Relaxed point defects in Hf5TiC5 (C2/m)

Each is one defect in a periodic cell, named by the atoms that it adds and removes. Nearby atoms may have rearranged, and its site needn't be the most stable one. Unless it was free, the lattice is the bulk crystal's, which may come from another functional.

One interstitial N atom (C30Hf30NTi6), relaxed in r2SCAN with the lattice free:
67
Lattice="-3.0589 -6.8817 -6.1693 6.1179 0 12.3386 -10.2349 0 -0.0105" pbc="T T T"
C -7.172 -4.598 -4.126
Hf -2.033 -4.59 -4.051
Ti -4.091 -6.879 -3.096
Ti -9.202 -4.607 -3.114
C -4.089 -4.599 -3.099
C -11.24 -4.602 -2.089
Hf -6.15 -4.589 -2.143
C -8.204 -4.602 -1.064
Hf -2.993 -4.603 -1.086
Hf -8.151 -2.302 -1.058
C -3.098 -2.302 -1.067
Hf -10.235 -4.513 -0.026
N -10.235 -2.302 -0.026
Hf -5.117 -2.302 -0.02
Hf -10.235 -0.091 -0.026
Hf -7.241 -4.603 1.046
C -2.03 -4.602 1.023
C -7.136 -2.302 1.026
Hf -2.083 -2.302 1.017
Hf -7.241 -0.002 1.046
C -2.03 -0.003 1.023
C 1.006 -4.602 2.048
C 1.006 -0.002 2.048
Hf -4.085 -4.589 2.102
C -4.119 -2.302 2.05
Hf 0.998 -2.302 2.052
Hf -4.085 -0.015 2.102
Ti -6.143 -6.879 3.055
C -6.145 -4.599 3.059
Ti -1.032 -4.607 3.073
Ti -6.155 -2.302 3.056
C -1.032 -2.302 3.075
C -6.145 -0.006 3.059
Hf -8.201 -4.59 4.01
Hf -3.086 -2.302 4.007
Hf -8.201 -0.014 4.01
C -3.063 -4.598 4.085
C -8.173 -2.302 4.09
C -3.063 -0.006 4.085
Hf -5.047 -4.596 5.08
C -0.032 -4.595 5.108
C -5.143 -2.302 5.104
Hf 0.08 -2.302 5.074
Hf -5.047 -0.009 5.08
C -0.032 -0.01 5.108
Hf -2.058 -4.586 6.149
Hf -7.176 -2.302 6.144
Hf -2.058 -0.018 6.149
C -4.084 -4.595 7.19
Hf 0.93 -4.596 7.218
Hf -4.196 -2.302 7.224
C 1.027 -2.302 7.194
C -4.084 -0.01 7.19
Hf 0.93 -0.009 7.218
C 4.057 -2.302 8.208
C -1.054 -0.006 8.213
Hf -1.03 -2.302 8.291
Hf 4.085 -0.014 8.288
C -3.084 -2.302 9.223
Ti 2.038 -2.302 9.241
C 2.029 -0.006 9.239
Hf -5.114 -2.302 10.246
C 0.002 -2.302 10.248
Hf -0.032 -0.015 10.196
C -5.122 -0.002 10.25
C -2.086 -0.003 11.275
Hf 3.125 -0.002 11.252
